Relaxed structures: P21/c Co2Al9(001) on I4/mmm SnF4(001)

2 cells of Co2Al9(001) on 5 of SnF4(001), with [1-10] along [120]; the film is strained by +4.9% and +3.4% in the plane and −1.8% along its normal. The learned potential PET-MAD placed the film on the substrate, for up to three pairs of terminations. DFT then relaxed up to 6 Å on each side of the interface, with the rest of the substrate held and the rest of the film rigid, and the same atoms of each slab alone.

The interface (54 Al, 12 Co, 100 F and 25 Sn atoms), relaxed in r2SCAN+rVV10:
191
Lattice="4.0647 8.1294 0 -8.1294 4.0647 0 0 0 46.08" pbc="T T F"
F -4.076 4.065 7.057
F -0.011 4.065 7.057
F -4.076 8.13 7.057
F -0.011 8.13 7.057
F 4.053 8.13 7.057
F -0.002 2.03 8.919
F -6.101 4.061 8.919
Sn -4.068 4.061 8.934
F -2.037 4.061 8.919
Sn -0.004 4.061 8.934
F 2.028 4.061 8.919
F -4.066 6.095 8.919
F -0.002 6.095 8.919
Sn -4.068 8.126 8.934
F -2.037 8.126 8.919
Sn -0.004 8.126 8.934
F 2.028 8.126 8.919
Sn 4.061 8.126 8.934
F -4.066 10.159 8.919
F -0.002 10.159 8.919
F -0.004 0.003 10.824
F -4.069 4.067 10.824
F -0.004 4.067 10.824
F -4.069 8.132 10.824
F -0.004 8.132 10.824
F -2.034 2.034 10.957
F -6.099 6.099 10.957
F -2.034 6.099 10.957
F 2.03 6.099 10.957
F -2.034 10.163 10.957
F -4.065 2.032 12.848
Sn -2.032 2.032 12.848
F 0 2.032 12.848
F -6.097 4.065 12.848
F -2.032 4.065 12.848
F 2.032 4.065 12.848
Sn -6.097 6.097 12.848
F -4.065 6.097 12.848
Sn -2.032 6.097 12.848
F 0 6.097 12.848
Sn 2.032 6.097 12.848
F -2.032 8.129 12.848
F 2.032 8.129 12.848
F -4.065 10.162 12.848
Sn -2.032 10.162 12.848
F -2.032 2.032 14.748
F -6.097 6.097 14.748
F -2.032 6.097 14.748
F 2.032 6.097 14.748
F -2.032 10.162 14.748
F 0 0 14.751
F -4.065 4.065 14.751
F 0 4.065 14.751
F -4.065 8.129 14.751
F 0 8.129 14.751
Sn 0 0 16.651
F -4.065 2.032 16.651
F 0 2.032 16.651
F -6.097 4.065 16.651
Sn -4.065 4.065 16.651
F -2.032 4.065 16.651
Sn 0 4.065 16.651
F 2.032 4.065 16.651
F -4.065 6.097 16.651
F 0 6.097 16.651
Sn -4.065 8.129 16.651
F -2.032 8.129 16.651
Sn 0 8.129 16.651
F 2.032 8.129 16.651
F -4.065 10.162 16.651
F 0 0 18.552
F -2.032 2.032 18.554
F -4.065 4.065 18.552
F 0 4.065 18.552
F -6.097 6.097 18.554
F -2.032 6.097 18.554
F 2.032 6.097 18.554
F -4.065 8.129 18.552
F 0 8.129 18.552
F -2.032 10.162 18.554
F -4.065 2.032 20.454
Sn -2.032 2.032 20.454
F 0 2.032 20.454
F -6.097 4.065 20.454
F -2.032 4.065 20.454
F 2.032 4.065 20.454
Sn -6.097 6.097 20.454
F -4.065 6.097 20.454
Sn -2.032 6.097 20.454
F 0 6.097 20.454
Sn 2.032 6.097 20.454
F -2.032 8.129 20.454
F 2.032 8.129 20.454
F -4.065 10.162 20.454
Sn -2.032 10.162 20.454
F -0.074 0.158 22.295
F -2.139 2.072 22.337
F 0.012 3.961 22.275
F -6.01 6.042 22.347
F 1.945 6.11 22.349
F -1.962 10.274 22.335
F -2.01 6.042 22.359
F -3.682 8.184 22.648
Sn -0.242 0.305 24.181
F -4.075 2.611 24.215
Sn 0.151 4.5 24.156
Sn -3.985 4.762 24.225
F 1.824 8.353 24.213
F -4.34 10.45 24.286
F -0.16 2.242 24.542
F -1.984 4.235 24.506
F -5.595 7.993 24.545
Sn -3.729 8.518 24.533
F -6.524 4.168 24.709
F -1.757 8.853 24.657
F -3.195 6.775 25.304
Sn 0.21 9.207 25.566
F 3.323 8.304 26.235
F -3.763 4.131 26.479
F -0.03 6.889 26.523
F -3.655 9.311 26.468
F 2.139 5.65 26.889
F -5.469 6.921 26.937
F -6.683 4.297 27.38
F 0.043 2.24 27.696
Al -0.294 0.477 27.936
Al 0.796 6.293 27.926
Al -2.901 3.922 28.03
Al -4.554 9.734 28.041
Al -4.855 6.975 28.481
Al 1.01 9.375 28.602
Al -5.587 3.882 28.721
Al -2.026 6.507 28.699
Al -0.224 3.7 28.78
Al -1.811 9.311 28.917
Co 2.322 7.47 29.515
Co -3.879 5.343 29.76
Al 1.904 4.956 30.134
Al -0.1 7.557 30.336
Al -3.481 11.141 30.43
Al -6.27 5.646 30.505
Al -1.391 1.595 30.633
Al -3.839 2.946 30.573
Al -3.565 7.82 30.679
Al -1.623 4.954 30.795
Co 0.244 3.336 31.132
Co -1.743 9.372 31.278
Al 2.34 7.321 32.061
Al -3.86 5.342 32.191
Al -5.745 3.273 32.514
Al 0.398 5.314 32.506
Al -5.791 7.438 32.517
Al -1.567 7.275 32.607
Al 0.323 9.326 32.569
Al 0.448 1.201 32.669
Al -1.496 3.217 32.91
Al -3.52 9.37 32.924
Co -5.553 5.226 33.921
Co 0.544 7.259 33.921
Al -3.809 3.46 34.435
Al 2.288 5.493 34.435
Al -3.735 6.855 34.424
Al 2.362 8.887 34.424
Al 0.971 2.948 34.784
Al -1.107 5.62 34.826
Al -1.061 9.045 34.784
Al -3.139 11.717 34.826
Co -1.47 3.163 35.313
Co -3.502 9.26 35.313
Al -5.595 5.269 36.325
Al 0.502 7.302 36.325
Al -3.008 1.865 36.601
Al -2.894 4.674 36.619
Al 3.203 6.706 36.619
Al -5.04 7.962 36.601
Al -0.291 1.267 36.662
Al -2.323 7.364 36.662
Al -0.035 4.149 37.007
Al -2.067 10.245 37.007
Co -4.033 6.175 38.105
Co 2.064 8.207 38.105
Al -5.027 4.088 38.812
Al 1.07 6.121 38.812
Al -6.276 6.92 38.769
Al -0.179 8.952 38.769
Al -1.238 2.161 39.05
Al -3.271 8.258 39.05
Al -2.009 5.344 39.103
Al -4.041 11.441 39.103
Co -0.051 4.139 39.248
Co -2.083 10.236 39.248

The strained slab of P21/c Co2Al9(001) alone (54 Al and 12 Co atoms), relaxed in r2SCAN+rVV10:
66
Lattice="4.0647 8.1294 0 -8.1294 4.0647 0 0 0 24" pbc="T T F"
Al -5.562 4.268 6.526
Al 0.535 6.301 6.525
Al -2.555 3.882 6.553
Al -5.063 7.36 6.578
Al 1.034 9.392 6.578
Al -4.588 9.98 6.553
Al -0.068 0.744 6.651
Al -2.1 6.841 6.651
Al 0.199 3.55 6.974
Al -1.834 9.646 6.974
Co -3.867 5.567 7.775
Co 2.23 7.6 7.776
Al -4.097 3.122 8.602
Al 2 5.154 8.602
Al -6.279 5.82 8.584
Al -0.181 7.852 8.585
Al -1.566 1.883 8.795
Al -1.492 5.262 8.801
Al -3.598 7.98 8.795
Al -3.524 11.359 8.801
Co 0.24 3.519 9.386
Co -1.792 9.616 9.386
Al -3.839 5.534 10.279
Al 2.258 7.567 10.279
Al -5.802 7.558 10.731
Al 0.296 9.591 10.731
Al 0.431 1.392 10.795
Al -5.722 3.463 10.754
Al 0.375 5.495 10.754
Al -1.601 7.489 10.796
Al -1.514 3.444 11.084
Al -3.546 9.541 11.084
Co -5.571 5.451 12.101
Co 0.526 7.483 12.101
Al -1.721 0.982 12.605
Al -3.827 3.685 12.616
Al 2.27 5.717 12.616
Al -3.753 7.079 12.605
Al 0.953 3.172 12.964
Al -7.222 3.812 13.006
Al -1.125 5.844 13.006
Al -1.08 9.269 12.964
Co -1.488 3.388 13.494
Co -3.52 9.485 13.494
Al -5.614 5.494 14.506
Al 0.484 7.526 14.506
Al -0.309 1.491 14.843
Al -3.026 2.089 14.782
Al -2.913 4.899 14.8
Al 3.184 6.931 14.8
Al -2.341 7.588 14.843
Al -5.058 8.186 14.782
Al -0.053 4.373 15.188
Al -2.085 10.47 15.188
Co -4.051 6.399 16.285
Co 2.046 8.432 16.285
Al -6.294 7.144 16.95
Al -0.197 9.177 16.95
Al -5.046 4.313 16.992
Al 1.051 6.345 16.992
Al -1.256 2.386 17.23
Al -3.289 8.483 17.23
Al -2.027 5.568 17.283
Al -4.059 11.665 17.283
Co -0.069 4.363 17.428
Co -2.101 10.46 17.428

The interface (54 Al, 12 Co, 100 F and 25 Sn atoms), relaxed in r2SCAN+rVV10:
191
Lattice="4.0647 8.1294 0 -8.1294 4.0647 0 0 0 44.8" pbc="T T F"
F -4.076 4.065 6.566
F -0.011 4.065 6.566
F -4.076 8.13 6.566
F -0.011 8.13 6.566
F 4.053 8.13 6.566
F -0.002 2.03 8.429
F -6.101 4.061 8.429
Sn -4.068 4.061 8.444
F -2.037 4.061 8.429
Sn -0.004 4.061 8.444
F 2.028 4.061 8.429
F -4.066 6.095 8.429
F -0.002 6.095 8.429
Sn -4.068 8.126 8.444
F -2.037 8.126 8.429
Sn -0.004 8.126 8.444
F 2.028 8.126 8.429
Sn 4.061 8.126 8.444
F -4.066 10.159 8.429
F -0.002 10.159 8.429
F -0.004 0.003 10.334
F -4.069 4.067 10.334
F -0.004 4.067 10.334
F -4.069 8.132 10.334
F -0.004 8.132 10.334
F -2.034 2.034 10.467
F -6.099 6.099 10.467
F -2.034 6.099 10.467
F 2.03 6.099 10.467
F -2.034 10.163 10.467
F -4.065 2.032 12.358
Sn -2.032 2.032 12.358
F 0 2.032 12.358
F -6.097 4.065 12.358
F -2.032 4.065 12.358
F 2.032 4.065 12.358
Sn -6.097 6.097 12.358
F -4.065 6.097 12.358
Sn -2.032 6.097 12.358
F 0 6.097 12.358
Sn 2.032 6.097 12.358
F -2.032 8.129 12.358
F 2.032 8.129 12.358
F -4.065 10.162 12.358
Sn -2.032 10.162 12.358
F 0 0 14.261
F -2.032 2.032 14.258
F -4.065 4.065 14.261
F 0 4.065 14.261
F -6.097 6.097 14.258
F -2.032 6.097 14.258
F 2.032 6.097 14.258
F -4.065 8.129 14.261
F 0 8.129 14.261
F -2.032 10.162 14.258
Sn 0 0 16.161
F -4.065 2.032 16.161
F 0 2.032 16.161
F -6.097 4.065 16.161
Sn -4.065 4.065 16.161
F -2.032 4.065 16.161
Sn 0 4.065 16.161
F 2.032 4.065 16.161
F -4.065 6.097 16.161
F 0 6.097 16.161
Sn -4.065 8.129 16.161
F -2.032 8.129 16.161
Sn 0 8.129 16.161
F 2.032 8.129 16.161
F -4.065 10.162 16.161
F 0 0 18.061
F -2.032 2.032 18.064
F -4.065 4.065 18.061
F 0 4.065 18.061
F -6.097 6.097 18.064
F -2.032 6.097 18.064
F 2.032 6.097 18.064
F -4.065 8.129 18.061
F 0 8.129 18.061
F -2.032 10.162 18.064
F -4.065 2.032 19.964
Sn -2.032 2.032 19.964
F 0 2.032 19.964
F -6.097 4.065 19.964
F -2.032 4.065 19.964
F 2.032 4.065 19.964
Sn -6.097 6.097 19.964
F -4.065 6.097 19.964
Sn -2.032 6.097 19.964
F 0 6.097 19.964
Sn 2.032 6.097 19.964
F -2.032 8.129 19.964
F 2.032 8.129 19.964
F -4.065 10.162 19.964
Sn -2.032 10.162 19.964
F 0.013 4.023 21.649
F -0.103 8.051 21.805
F -1.898 10.276 21.845
F -2.072 1.981 21.859
F -3.991 4.168 21.924
F -2.031 6.014 21.857
F 1.973 6.048 21.859
F -6.095 6.145 21.856
F -3.844 12.035 21.908
F -3.725 8.38 22.479
F -0.03 1.809 23.518
Sn 0.292 3.806 23.501
Sn 0.488 8.045 23.667
F -1.74 3.841 23.82
Sn -7.629 3.883 23.788
Sn -3.735 4.156 23.801
F -5.981 7.72 23.963
F -4.01 2.271 24.08
F -5.714 4.612 24.104
F 3.019 6.826 24.148
F 0.174 5.641 24.162
F -3.474 5.991 24.323
F -1.513 7.928 24.355
Sn -3.615 8.367 24.417
F -2.577 10.411 24.372
F 0.116 3.278 25.519
F -7.899 4.524 25.653
F -3.315 3.905 25.98
F -2.441 6.664 26.845
F 0.315 6.978 26.899
Al 0.462 3.22 27.204
Al -2.692 3.027 27.406
Co -3.974 11.681 27.416
Al -0.939 5.931 27.506
Al -4.878 9.54 27.494
Al -2.007 10.364 27.647
Al 1.757 8.177 27.732
Al -6.293 5.081 28.232
Al -3.596 7.145 28.221
Co -5.856 7.521 28.625
Co -0.923 4.08 28.737
Co 0.064 9.658 28.689
Al -4.069 11.607 29.686
Al 0.835 5.168 29.913
Al -1.786 8.572 29.869
Al 0.314 2.437 30.016
Al -2.488 2.761 29.99
Al -2.138 5.667 29.995
Al -5.209 3.144 30.052
Al -4.636 8.782 30.22
Al -5.014 6.015 30.433
Al 0.946 8.195 30.409
Co -0.962 4.027 31.428
Co -3.043 10.134 31.416
Al -6.852 4.45 31.918
Al 2.609 6.508 31.875
Al -3.428 4.293 32.007
Al -0.639 6.472 31.993
Al -1.274 1.671 32.216
Al -0.622 9.849 32.248
Al 1.456 3.838 32.255
Al -3.202 7.783 32.258
Co -5.059 6.078 32.836
Co 1.038 8.111 32.836
Al -1.008 4.038 33.844
Al -3.04 10.135 33.844
Al -5.063 3.946 34.132
Al 1.034 5.979 34.132
Al -7.162 5.858 34.183
Al -3.058 5.93 34.175
Al -1.065 7.89 34.183
Al 3.039 7.962 34.175
Al -3.084 1.749 34.608
Al -5.117 7.846 34.608
Co -7.171 3.774 35.539
Co -1.074 5.806 35.539
Al 0.549 4.009 36.123
Al -2.807 4.074 36.1
Al -1.483 10.106 36.123
Al -4.839 10.171 36.1
Al -0.651 1.469 36.336
Al -5.42 5.39 36.324
Al 0.677 7.423 36.324
Al -2.683 7.566 36.336
Co -3.114 1.707 37.093
Co -5.146 7.804 37.093
Al -7.205 3.751 37.948
Al -1.108 5.783 37.948
Al -4.381 3.445 38.244
Al 1.716 5.478 38.244
Al 1.227 2.559 38.319
Al -1.456 3.056 38.324
Al -0.805 8.656 38.319
Al -3.488 9.153 38.324
Al -3.871 6.135 38.362
Al 2.226 8.167 38.362

The strained slab of P21/c Co2Al9(001) alone (54 Al and 12 Co atoms), relaxed in r2SCAN+rVV10:
66
Lattice="4.0647 8.1294 0 -8.1294 4.0647 0 0 0 24" pbc="T T F"
Co -1.878 5.346 6.539
Co -3.91 11.443 6.539
Al 0.142 4.201 6.649
Al -1.89 10.299 6.65
Al -3.007 3.326 6.699
Al -5.04 9.423 6.7
Al -6.727 5.253 6.932
Al -3.903 6.431 6.936
Al -0.626 7.283 6.935
Al 2.195 8.464 6.936
Co -5.967 7.434 7.7
Co 0.131 9.466 7.7
Al -1.909 5.318 8.773
Al -3.939 11.414 8.773
Al -5.167 3.043 9.108
Al 0.929 5.076 9.108
Al 0.4 2.384 9.203
Al -1.633 8.481 9.202
Al -2.519 2.454 9.278
Al -4.552 8.551 9.279
Al -5.07 5.839 9.449
Al 1.026 7.872 9.45
Co -0.934 3.889 10.511
Co -2.967 9.986 10.511
Al -6.804 4.308 11.015
Al -3.372 4.312 10.983
Al -0.707 6.34 11.015
Al 2.725 6.346 10.983
Al -1.164 1.561 11.378
Al 1.519 3.724 11.372
Al -3.196 7.658 11.378
Al -0.513 9.821 11.372
Co -5.003 5.951 11.907
Co 1.094 7.984 11.907
Al -0.952 3.911 12.916
Al -2.984 10.008 12.916
Al -5.008 3.819 13.204
Al -3.003 5.803 13.246
Al 1.089 5.852 13.204
Al 3.094 7.835 13.246
Al -7.107 5.731 13.255
Al -1.01 7.763 13.255
Al -3.029 1.622 13.679
Al -5.061 7.719 13.679
Co -7.116 3.647 14.611
Co -1.019 5.679 14.611
Al -2.751 3.946 15.171
Al 0.605 3.882 15.195
Al -4.783 10.043 15.171
Al -1.427 9.979 15.195
Al -0.595 1.342 15.407
Al -5.365 5.263 15.395
Al 0.732 7.296 15.395
Al -2.628 7.439 15.407
Co -3.058 1.58 16.165
Co -5.091 7.677 16.165
Al -7.149 3.624 17.02
Al -1.052 5.656 17.02
Al -4.325 3.318 17.316
Al 1.772 5.351 17.316
Al -1.4 2.929 17.396
Al -3.816 6.008 17.433
Al -6.847 6.497 17.39
Al 2.281 8.04 17.433
Al -0.75 8.529 17.39
Al -3.433 9.026 17.396
